Relaxed structures: P-3m1 Ta2C(10-10) on F-43m BAs(110)

6 cells of Ta2C(10-10) on 6 of BAs(110), with [1-210] along [001]; the film is strained by +2.7% and +2.7% in the plane and −1.9% along its normal. The learned potential PET-MAD placed the film on the substrate, for up to three pairs of terminations. DFT then relaxed up to 6 Å on each side of the interface, with the rest of the substrate held and the rest of the film rigid, and the same atoms of each slab alone.

The strained slab of P-3m1 Ta2C(10-10) alone (30 C and 60 Ta atoms), relaxed in r2SCAN+rVV10:
90
Lattice="0 9.5609 0 -10.1409 0 0 0 0 25.6" pbc="T T F"
Ta -5.26 1.859 6.808
Ta -0.191 1.857 6.807
Ta -5.261 5.049 6.807
Ta -0.189 5.047 6.808
Ta -5.262 8.232 6.807
Ta -0.192 8.237 6.807
Ta -7.946 0.268 7.533
Ta -2.875 0.268 7.533
Ta -7.945 3.455 7.533
Ta -2.875 3.456 7.533
Ta -7.946 6.643 7.533
Ta -2.875 6.643 7.533
C -6.689 1.86 8.376
C -1.618 1.861 8.376
C -6.689 5.048 8.376
C -1.618 5.048 8.376
C -6.689 8.235 8.376
C -1.618 8.235 8.376
Ta -5.447 0.266 9.298
Ta -0.377 0.266 9.299
Ta -5.447 3.453 9.298
Ta -0.377 3.453 9.298
Ta -5.447 6.64 9.299
Ta -0.377 6.64 9.298
Ta -8.003 1.866 10.127
Ta -2.933 1.866 10.126
Ta -8.004 5.053 10.126
Ta -2.933 5.052 10.127
Ta -8.003 8.239 10.127
Ta -2.933 8.239 10.127
C -6.755 0.267 11.046
C -1.685 0.267 11.046
C -6.755 3.454 11.046
C -1.685 3.454 11.046
C -6.755 6.641 11.046
C -1.685 6.641 11.046
Ta -5.485 1.846 11.912
Ta -0.414 1.846 11.912
Ta -5.485 5.033 11.912
Ta -0.414 5.033 11.912
Ta -5.485 8.22 11.912
Ta -0.414 8.22 11.912
Ta -8.042 0.292 12.79
Ta -2.972 0.292 12.79
Ta -8.042 3.479 12.79
Ta -2.972 3.479 12.79
Ta -8.042 6.666 12.79
Ta -2.972 6.666 12.79
C -6.766 1.868 13.669
C -1.695 1.868 13.669
C -6.766 5.055 13.669
C -1.695 5.055 13.669
C -6.766 8.242 13.669
C -1.695 8.242 13.669
Ta -5.507 0.271 14.573
Ta -0.437 0.271 14.573
Ta -5.507 3.458 14.573
Ta -0.437 3.458 14.573
Ta -5.507 6.645 14.573
Ta -0.437 6.645 14.573
Ta -8.089 1.868 15.367
Ta -3.018 1.868 15.367
Ta -8.089 5.055 15.367
Ta -3.018 5.055 15.367
Ta -8.089 8.242 15.367
Ta -3.018 8.242 15.367
C -6.825 0.277 16.317
C -1.755 0.277 16.317
C -6.825 3.464 16.317
C -1.755 3.464 16.317
C -6.825 6.651 16.317
C -1.755 6.651 16.317
Ta -5.646 1.869 17.275
Ta -0.576 1.869 17.275
Ta -5.646 5.056 17.275
Ta -0.576 5.056 17.275
Ta -5.646 8.243 17.275
Ta -0.576 8.243 17.275
Ta -8.068 0.278 18.046
Ta -2.998 0.278 18.046
Ta -8.068 3.464 18.046
Ta -2.998 3.464 18.046
Ta -8.068 6.651 18.046
Ta -2.998 6.651 18.046
C -7.052 1.869 18.782
C -1.982 1.869 18.782
C -7.052 5.056 18.782
C -1.982 5.056 18.782
C -7.052 8.243 18.782
C -1.982 8.243 18.782

The interface (84 As, 84 B, 30 C and 60 Ta atoms), relaxed in r2SCAN+rVV10:
258
Lattice="0 9.5609 0 -10.1409 0 0 0 0 50.4" pbc="T T F"
As -6.764 1.116 7.179
As -3.384 1.116 7.179
As -0.003 1.116 7.179
As -6.764 5.897 7.179
As -3.384 5.897 7.179
As -0.003 5.897 7.179
B -8.454 2.119 7.706
B -5.073 2.119 7.706
B -1.693 2.119 7.706
B -8.454 6.899 7.706
B -5.073 6.899 7.706
B -1.693 6.899 7.706
As -8.451 3.611 9.021
As -5.071 3.611 9.021
As -1.69 3.611 9.021
B -6.762 4.776 9.005
B -3.381 4.776 9.005
B -0.001 4.776 9.005
As -8.451 8.392 9.021
As -5.071 8.392 9.021
As -1.69 8.392 9.021
B -6.762 9.556 9.005
B -3.381 9.556 9.005
B -0.001 9.556 9.005
As -10.138 1.188 10.707
As -6.758 1.188 10.707
As -3.378 1.188 10.707
B -8.448 2.383 10.723
B -5.068 2.383 10.723
B -1.688 2.383 10.723
As -10.138 5.969 10.707
As -6.758 5.969 10.707
As -3.378 5.969 10.707
B -8.448 7.164 10.723
B -5.068 7.164 10.723
B -1.688 7.164 10.723
B -6.761 0 12.399
B -3.38 0 12.399
B 0 0 12.399
As -8.451 3.585 12.399
As -5.07 3.585 12.399
As -1.69 3.585 12.399
B -6.761 4.78 12.399
B -3.38 4.78 12.399
B 0 4.78 12.399
As -8.451 8.366 12.399
As -5.07 8.366 12.399
As -1.69 8.366 12.399
As -6.761 1.195 14.089
As -3.38 1.195 14.089
As 0 1.195 14.089
B -8.451 2.39 14.089
B -5.07 2.39 14.089
B -1.69 2.39 14.089
As -6.761 5.976 14.089
As -3.38 5.976 14.089
As 0 5.976 14.089
B -8.451 7.171 14.089
B -5.07 7.171 14.089
B -1.69 7.171 14.089
B -6.761 0 15.779
B -3.38 0 15.779
B 0 0 15.779
As -8.451 3.585 15.779
As -5.07 3.585 15.779
As -1.69 3.585 15.779
B -6.761 4.78 15.779
B -3.38 4.78 15.779
B 0 4.78 15.779
As -8.451 8.366 15.779
As -5.07 8.366 15.779
As -1.69 8.366 15.779
As -6.761 1.195 17.469
As -3.38 1.195 17.469
As 0 1.195 17.469
B -8.451 2.39 17.469
B -5.07 2.39 17.469
B -1.69 2.39 17.469
As -6.761 5.976 17.469
As -3.38 5.976 17.469
As 0 5.976 17.469
B -8.451 7.171 17.469
B -5.07 7.171 17.469
B -1.69 7.171 17.469
B -6.761 0 19.159
B -3.38 0 19.159
B 0 0 19.159
As -8.451 3.585 19.159
As -5.07 3.585 19.159
As -1.69 3.585 19.159
B -6.761 4.78 19.159
B -3.38 4.78 19.159
B 0 4.78 19.159
As -8.451 8.366 19.159
As -5.07 8.366 19.159
As -1.69 8.366 19.159
As -6.761 1.195 20.85
As -3.38 1.195 20.85
As 0 1.195 20.85
B -8.451 2.39 20.85
B -5.07 2.39 20.85
B -1.69 2.39 20.85
As -6.761 5.976 20.85
As -3.38 5.976 20.85
As 0 5.976 20.85
B -8.451 7.171 20.85
B -5.07 7.171 20.85
B -1.69 7.171 20.85
B -6.761 0 22.54
B -3.38 0 22.54
B 0 0 22.54
As -8.451 3.585 22.54
As -5.07 3.585 22.54
As -1.69 3.585 22.54
B -6.761 4.78 22.54
B -3.38 4.78 22.54
B 0 4.78 22.54
As -8.451 8.366 22.54
As -5.07 8.366 22.54
As -1.69 8.366 22.54
As -6.761 1.195 24.23
As -3.38 1.195 24.23
As 0 1.195 24.23
B -8.451 2.39 24.23
B -5.07 2.39 24.23
B -1.69 2.39 24.23
As -6.761 5.976 24.23
As -3.38 5.976 24.23
As 0 5.976 24.23
B -8.451 7.171 24.23
B -5.07 7.171 24.23
B -1.69 7.171 24.23
B -10.117 0.025 25.91
B -6.777 0.004 25.929
As -5.072 3.557 25.894
As -1.682 3.576 25.927
B -10.136 4.781 25.934
B -6.753 4.772 25.94
B -3.371 4.758 25.913
As -8.439 8.363 25.904
As -5.064 8.397 25.876
As -1.669 8.387 25.921
B -3.356 9.559 25.916
As -8.44 3.581 25.951
B -5.081 2.234 27.484
B -5.061 7.169 27.481
As -10.119 1.226 27.614
B -1.688 2.364 27.605
As -10.118 6.024 27.601
As -6.717 5.985 27.639
As -3.346 6.042 27.593
B -8.414 7.188 27.578
B -1.649 7.229 27.624
As -6.804 1.128 27.697
As -3.357 1.123 27.664
B -8.421 2.442 27.704
As -5.045 3.497 29.018
B -3.364 4.574 28.968
B -0.001 0.007 29.196
As -5.102 8.235 29.218
As -1.67 3.58 29.318
As -8.498 8.261 29.337
As -8.34 3.782 29.391
B -10.13 5.025 29.357
B -3.429 9.523 29.433
B -6.533 4.952 29.453
As -1.716 8.307 29.464
B -6.787 9.512 29.484
Ta -5.072 0.545 31.102
Ta -0.006 6.847 31.175
Ta -0.05 3.751 31.29
Ta -0.177 0.494 31.362
Ta -5.358 3.832 31.443
Ta -5.35 6.779 31.36
C -3.999 5.318 32.018
C -9.112 2.078 32.065
C -4.058 2.164 32.059
C -9.018 5.328 32.112
C -9.104 8.493 32.093
C -4.083 8.471 32.076
Ta -7.891 0.52 32.913
Ta -2.858 0.526 32.926
Ta -2.844 3.722 32.92
Ta -2.872 6.915 32.922
Ta -7.896 3.669 32.976
Ta -7.881 6.918 32.986
Ta -0.312 5.321 33.848
Ta -5.378 2.115 33.865
Ta -0.31 2.13 33.878
Ta -5.374 5.312 33.933
Ta -5.387 8.508 33.854
Ta -0.325 8.473 33.874
C -9.148 0.519 34.712
C -4.072 0.526 34.718
C -9.154 3.713 34.739
C -4.061 3.707 34.726
C -9.149 6.896 34.732
C -4.066 6.915 34.726
Ta -7.883 2.105 35.602
Ta -2.813 2.115 35.595
Ta -7.891 5.295 35.606
Ta -2.794 5.303 35.596
Ta -7.884 8.496 35.605
Ta -2.816 8.493 35.599
Ta -5.355 0.538 36.502
Ta -0.285 0.538 36.502
Ta -5.355 3.725 36.502
Ta -0.285 3.725 36.502
Ta -5.355 6.912 36.502
Ta -0.285 6.912 36.502
C -9.149 2.114 37.381
C -4.079 2.114 37.381
C -9.149 5.301 37.381
C -4.079 5.301 37.381
C -9.149 8.488 37.381
C -4.079 8.488 37.381
Ta -7.868 0.498 38.261
Ta -2.798 0.498 38.261
Ta -7.868 3.686 38.261
Ta -2.798 3.686 38.261
Ta -7.868 6.872 38.261
Ta -2.798 6.872 38.261
Ta -5.341 2.109 39.166
Ta -0.271 2.109 39.166
Ta -5.341 5.296 39.166
Ta -0.271 5.296 39.166
Ta -5.341 8.483 39.166
Ta -0.271 8.483 39.166
C -9.155 0.51 40.034
C -4.085 0.51 40.034
C -9.155 3.697 40.034
C -4.085 3.697 40.034
C -9.155 6.884 40.034
C -4.085 6.884 40.034
Ta -7.809 2.098 40.839
Ta -2.739 2.098 40.839
Ta -7.809 5.284 40.839
Ta -2.739 5.284 40.839
Ta -7.809 8.472 40.839
Ta -2.739 8.472 40.839
Ta -5.244 0.509 41.84
Ta -0.174 0.509 41.84
Ta -5.244 3.696 41.84
Ta -0.174 3.696 41.84
Ta -5.244 6.883 41.84
Ta -0.174 6.883 41.84
C -9.09 2.101 42.745
C -4.019 2.101 42.745
C -9.09 5.288 42.745
C -4.019 5.288 42.745
C -9.09 8.475 42.745
C -4.019 8.475 42.745
Ta -7.823 0.504 43.258
Ta -2.752 0.504 43.258
Ta -7.823 3.691 43.258
Ta -2.752 3.691 43.258
Ta -7.823 6.878 43.258
Ta -2.752 6.878 43.258

The strained slab of P-3m1 Ta2C(10-10) alone (30 C and 60 Ta atoms), relaxed in r2SCAN+rVV10:
90
Lattice="0 9.5609 0 -10.1409 0 0 0 0 25.6" pbc="T T F"
Ta -0.284 0.303 6.914
Ta -5.356 0.766 6.914
Ta -0.284 3.491 6.914
Ta -5.356 3.953 6.914
Ta -0.284 6.678 6.914
Ta -5.356 7.139 6.914
C -9.105 1.904 7.386
C -4.035 2.351 7.387
C -9.105 5.091 7.386
C -4.035 5.538 7.387
C -9.105 8.278 7.386
C -4.035 8.725 7.387
Ta -7.893 0.337 8.3
Ta -2.822 0.731 8.3
Ta -7.892 3.524 8.3
Ta -2.822 3.918 8.3
Ta -7.892 6.711 8.3
Ta -2.822 7.105 8.299
Ta -0.245 2.058 9.312
Ta -5.316 2.206 9.312
Ta -0.245 5.245 9.312
Ta -5.316 5.393 9.312
Ta -0.245 8.432 9.312
Ta -5.316 8.58 9.312
C -9.05 0.459 10.146
C -3.979 0.61 10.145
C -9.05 3.646 10.146
C -3.979 3.797 10.145
C -9.05 6.833 10.146
C -3.979 6.984 10.145
Ta -7.798 2.053 11.005
Ta -2.728 2.193 11.006
Ta -7.798 5.24 11.005
Ta -2.728 5.38 11.006
Ta -7.798 8.427 11.006
Ta -2.728 8.567 11.006
Ta -5.269 0.546 11.916
Ta -0.199 0.546 11.916
Ta -5.269 3.733 11.916
Ta -0.199 3.733 11.916
Ta -5.269 6.92 11.916
Ta -0.199 6.92 11.916
C -9.063 2.122 12.795
C -3.993 2.122 12.795
C -9.063 5.309 12.795
C -3.993 5.309 12.795
C -9.063 8.496 12.795
C -3.993 8.496 12.795
Ta -7.782 0.507 13.674
Ta -2.712 0.507 13.674
Ta -7.782 3.694 13.674
Ta -2.712 3.694 13.674
Ta -7.782 6.881 13.674
Ta -2.712 6.881 13.674
Ta -5.255 2.117 14.58
Ta -0.184 2.117 14.58
Ta -5.255 5.304 14.58
Ta -0.184 5.304 14.58
Ta -5.255 8.491 14.58
Ta -0.184 8.491 14.58
C -9.069 0.518 15.448
C -3.999 0.518 15.448
C -9.069 3.705 15.448
C -3.999 3.705 15.448
C -9.069 6.892 15.448
C -3.999 6.892 15.448
Ta -7.723 2.106 16.252
Ta -2.652 2.106 16.252
Ta -7.723 5.293 16.252
Ta -2.652 5.293 16.252
Ta -7.723 8.48 16.252
Ta -2.652 8.48 16.252
Ta -5.158 0.518 17.253
Ta -0.088 0.518 17.253
Ta -5.158 3.705 17.253
Ta -0.088 3.705 17.253
Ta -5.158 6.892 17.253
Ta -0.088 6.892 17.253
C -9.004 2.109 18.159
C -3.933 2.109 18.159
C -9.004 5.296 18.159
C -3.933 5.296 18.159
C -9.004 8.483 18.159
C -3.933 8.483 18.159
Ta -7.737 0.513 18.671
Ta -2.666 0.513 18.671
Ta -7.737 3.7 18.671
Ta -2.666 3.7 18.671
Ta -7.737 6.887 18.671
Ta -2.666 6.887 18.671

The interface (84 As, 84 B, 30 C and 60 Ta atoms), relaxed in r2SCAN+rVV10:
258
Lattice="0 9.5609 0 -10.1409 0 0 0 0 50.4" pbc="T T F"
As -6.764 1.116 7.488
As -3.384 1.116 7.488
As -0.003 1.116 7.488
As -6.764 5.897 7.488
As -3.384 5.897 7.488
As -0.003 5.897 7.488
B -8.454 2.119 8.015
B -5.073 2.119 8.015
B -1.693 2.119 8.015
B -8.454 6.899 8.015
B -5.073 6.899 8.015
B -1.693 6.899 8.015
As -8.451 3.611 9.33
As -5.071 3.611 9.33
As -1.69 3.611 9.33
B -6.762 4.776 9.314
B -3.381 4.776 9.314
B -0.001 4.776 9.314
As -8.451 8.392 9.33
As -5.071 8.392 9.33
As -1.69 8.392 9.33
B -6.762 9.556 9.314
B -3.381 9.556 9.314
B -0.001 9.556 9.314
As -10.138 1.188 11.016
As -6.758 1.188 11.016
As -3.378 1.188 11.016
B -8.448 2.383 11.033
B -5.068 2.383 11.033
B -1.688 2.383 11.033
As -10.138 5.969 11.016
As -6.758 5.969 11.016
As -3.378 5.969 11.016
B -8.448 7.164 11.033
B -5.068 7.164 11.033
B -1.688 7.164 11.033
B -6.761 0 12.708
B -3.38 0 12.708
B 0 0 12.708
As -8.451 3.585 12.708
As -5.07 3.585 12.708
As -1.69 3.585 12.708
B -6.761 4.78 12.708
B -3.38 4.78 12.708
B 0 4.78 12.708
As -8.451 8.366 12.708
As -5.07 8.366 12.708
As -1.69 8.366 12.708
As -6.761 1.195 14.398
As -3.38 1.195 14.398
As 0 1.195 14.398
B -8.451 2.39 14.398
B -5.07 2.39 14.398
B -1.69 2.39 14.398
As -6.761 5.976 14.398
As -3.38 5.976 14.398
As 0 5.976 14.398
B -8.451 7.171 14.398
B -5.07 7.171 14.398
B -1.69 7.171 14.398
B -6.761 0 16.088
B -3.38 0 16.088
B 0 0 16.088
As -8.451 3.585 16.088
As -5.07 3.585 16.088
As -1.69 3.585 16.088
B -6.761 4.78 16.088
B -3.38 4.78 16.088
B 0 4.78 16.088
As -8.451 8.366 16.088
As -5.07 8.366 16.088
As -1.69 8.366 16.088
As -6.761 1.195 17.778
As -3.38 1.195 17.778
As 0 1.195 17.778
B -8.451 2.39 17.778
B -5.07 2.39 17.778
B -1.69 2.39 17.778
As -6.761 5.976 17.778
As -3.38 5.976 17.778
As 0 5.976 17.778
B -8.451 7.171 17.778
B -5.07 7.171 17.778
B -1.69 7.171 17.778
B -6.761 0 19.469
B -3.38 0 19.469
B 0 0 19.469
As -8.451 3.585 19.469
As -5.07 3.585 19.469
As -1.69 3.585 19.469
B -6.761 4.78 19.469
B -3.38 4.78 19.469
B 0 4.78 19.469
As -8.451 8.366 19.469
As -5.07 8.366 19.469
As -1.69 8.366 19.469
As -6.761 1.195 21.159
As -3.38 1.195 21.159
As 0 1.195 21.159
B -8.451 2.39 21.159
B -5.07 2.39 21.159
B -1.69 2.39 21.159
As -6.761 5.976 21.159
As -3.38 5.976 21.159
As 0 5.976 21.159
B -8.451 7.171 21.159
B -5.07 7.171 21.159
B -1.69 7.171 21.159
B -6.761 0 22.849
B -3.38 0 22.849
B 0 0 22.849
As -8.451 3.585 22.849
As -5.07 3.585 22.849
As -1.69 3.585 22.849
B -6.761 4.78 22.849
B -3.38 4.78 22.849
B 0 4.78 22.849
As -8.451 8.366 22.849
As -5.07 8.366 22.849
As -1.69 8.366 22.849
As -6.761 1.195 24.539
As -3.38 1.195 24.539
As 0 1.195 24.539
B -8.451 2.39 24.539
B -5.07 2.39 24.539
B -1.69 2.39 24.539
As -6.761 5.976 24.539
As -3.38 5.976 24.539
As 0 5.976 24.539
B -8.451 7.171 24.539
B -5.07 7.171 24.539
B -1.69 7.171 24.539
B -0.009 -0.001 26.224
As -8.458 3.62 26.203
As -5.06 3.601 26.177
As -1.683 8.346 26.206
As -5.068 8.354 26.195
B -6.77 9.534 26.203
B -3.363 9.524 26.227
As -1.699 3.604 26.277
B -10.132 4.809 26.253
B -6.768 4.806 26.255
B -3.383 4.788 26.252
As -8.456 8.363 26.261
B -5.047 2.287 27.72
As -6.782 1.244 27.798
B -8.455 2.402 27.819
B -5.05 7.125 27.842
As -10.13 1.245 27.876
B -1.687 7.123 27.861
As -3.382 1.098 27.969
B -1.732 2.36 27.963
As -10.123 5.995 27.98
As -6.777 5.99 28.003
As -3.364 5.971 27.979
B -8.44 7.249 28.034
As -5.038 3.505 29.288
As -1.635 8.352 29.447
As -5.147 8.457 29.37
B -0.131 0.207 29.599
B -6.617 0.327 29.593
As -8.404 3.456 29.567
B -6.734 4.614 29.56
B -9.922 4.786 29.632
As -2.171 3.357 29.847
B -3.53 4.852 29.751
As -8.277 8.56 29.785
B -3.301 9.503 29.843
C -0.56 1.097 30.818
C -0.72 4.338 30.762
C -6.018 1.112 30.856
C -6.039 4.536 30.95
C -5.721 7.529 30.963
C -0.852 7.507 30.969
Ta -4.859 2.686 31.698
Ta -9.757 2.704 31.834
Ta -4.729 5.92 31.779
Ta -9.879 5.989 31.784
Ta -9.782 9.11 31.89
Ta -4.7 9.163 31.862
Ta -2.172 1.171 32.28
Ta -2.176 4.374 32.362
Ta -7.27 7.518 32.429
Ta -7.284 1.133 32.527
Ta -7.333 4.389 32.549
Ta -2.222 7.578 32.553
C -6.134 2.763 33.434
C -1.082 2.765 33.407
C -1.061 5.943 33.452
C -6.111 5.954 33.468
C -6.127 9.115 33.479
C -1.068 9.152 33.476
Ta -4.864 4.335 34.347
Ta -9.962 1.175 34.368
Ta -4.854 1.179 34.371
Ta -9.946 4.35 34.359
Ta -9.921 7.537 34.391
Ta -4.877 7.535 34.383
Ta -2.345 2.753 35.145
Ta -7.429 2.752 35.193
Ta -7.422 5.943 35.198
Ta -2.358 5.932 35.179
Ta -7.43 9.123 35.191
Ta -2.358 9.141 35.192
C -6.192 1.164 36.099
C -1.122 1.164 36.099
C -6.192 4.351 36.099
C -1.122 4.351 36.099
C -6.192 7.538 36.099
C -1.122 7.538 36.099
Ta -9.982 2.779 36.978
Ta -4.911 2.779 36.978
Ta -9.982 5.966 36.978
Ta -4.911 5.966 36.978
Ta -9.982 9.153 36.978
Ta -4.911 9.153 36.978
Ta -7.469 1.146 37.856
Ta -2.398 1.146 37.856
Ta -7.469 4.333 37.856
Ta -2.398 4.333 37.856
Ta -7.469 7.52 37.856
Ta -2.398 7.52 37.856
C -6.195 2.752 38.734
C -1.125 2.752 38.734
C -6.195 5.938 38.734
C -1.125 5.938 38.734
C -6.195 9.125 38.734
C -1.125 9.125 38.734
Ta -10.018 1.163 39.626
Ta -4.947 1.163 39.626
Ta -10.018 4.35 39.626
Ta -4.947 4.35 39.626
Ta -10.018 7.537 39.626
Ta -4.947 7.537 39.626
Ta -7.51 2.752 40.474
Ta -2.44 2.752 40.474
Ta -7.51 5.939 40.474
Ta -2.44 5.939 40.474
Ta -7.51 9.126 40.474
Ta -2.44 9.126 40.474
C -6.248 1.158 41.369
C -1.178 1.158 41.369
C -6.248 4.345 41.369
C -1.178 4.345 41.369
C -6.248 7.532 41.369
C -1.178 7.532 41.369
Ta -10.052 2.751 42.227
Ta -4.981 2.751 42.227
Ta -10.052 5.938 42.227
Ta -4.981 5.938 42.227
Ta -10.052 9.125 42.227
Ta -4.981 9.125 42.227
Ta -7.651 1.157 42.946
Ta -2.581 1.157 42.946
Ta -7.651 4.345 42.946
Ta -2.581 4.345 42.946
Ta -7.651 7.532 42.946
Ta -2.581 7.532 42.946

The strained slab of P-3m1 Ta2C(10-10) alone (30 C and 60 Ta atoms), relaxed in r2SCAN+rVV10:
90
Lattice="0 9.5609 0 -10.1409 0 0 0 0 25.6" pbc="T T F"
C -5.948 1.181 6.801
C -0.877 1.181 6.801
C -5.948 4.368 6.801
C -0.877 4.368 6.801
C -5.948 7.555 6.801
C -0.877 7.555 6.801
Ta -9.977 2.775 7.527
Ta -4.906 2.775 7.527
Ta -9.977 5.962 7.527
Ta -4.906 5.962 7.527
Ta -9.977 9.149 7.527
Ta -4.906 9.149 7.527
Ta -7.315 1.18 8.314
Ta -2.244 1.18 8.314
Ta -7.315 4.367 8.314
Ta -2.244 4.367 8.314
Ta -7.315 7.554 8.314
Ta -2.244 7.554 8.314
C -6.139 2.775 9.271
C -1.069 2.775 9.271
C -6.139 5.962 9.271
C -1.069 5.962 9.271
C -6.139 9.149 9.271
C -1.069 9.149 9.271
Ta -9.926 1.183 10.197
Ta -4.856 1.183 10.197
Ta -9.926 4.37 10.197
Ta -4.856 4.37 10.197
Ta -9.926 7.557 10.197
Ta -4.856 7.557 10.197
Ta -7.412 2.768 11.037
Ta -2.341 2.768 11.037
Ta -7.412 5.955 11.037
Ta -2.341 5.955 11.037
Ta -7.412 9.142 11.037
Ta -2.341 9.142 11.037
C -6.157 1.18 11.933
C -1.087 1.18 11.933
C -6.157 4.367 11.933
C -1.087 4.367 11.933
C -6.157 7.554 11.933
C -1.087 7.554 11.933
Ta -9.947 2.795 12.813
Ta -4.877 2.795 12.813
Ta -9.947 5.982 12.813
Ta -4.877 5.982 12.813
Ta -9.947 9.169 12.813
Ta -4.877 9.169 12.813
Ta -7.434 1.162 13.69
Ta -2.364 1.162 13.69
Ta -7.434 4.349 13.69
Ta -2.364 4.349 13.69
Ta -7.434 7.536 13.69
Ta -2.364 7.536 13.69
C -6.16 2.767 14.568
C -1.09 2.767 14.568
C -6.16 5.954 14.568
C -1.09 5.954 14.568
C -6.16 9.141 14.568
C -1.09 9.141 14.568
Ta -9.983 1.179 15.46
Ta -4.913 1.179 15.46
Ta -9.983 4.366 15.46
Ta -4.913 4.366 15.46
Ta -9.983 7.553 15.46
Ta -4.913 7.553 15.46
Ta -7.475 2.767 16.309
Ta -2.405 2.767 16.309
Ta -7.475 5.954 16.309
Ta -2.405 5.954 16.309
Ta -7.475 9.141 16.309
Ta -2.405 9.141 16.309
C -6.213 1.174 17.203
C -1.143 1.174 17.203
C -6.213 4.361 17.203
C -1.143 4.361 17.203
C -6.213 7.548 17.203
C -1.143 7.548 17.203
Ta -10.017 2.767 18.062
Ta -4.947 2.767 18.062
Ta -10.017 5.954 18.062
Ta -4.947 5.954 18.062
Ta -10.017 9.141 18.062
Ta -4.947 9.141 18.062
Ta -7.616 1.173 18.78
Ta -2.546 1.173 18.78
Ta -7.616 4.36 18.78
Ta -2.546 4.36 18.78
Ta -7.616 7.547 18.78
Ta -2.546 7.547 18.78
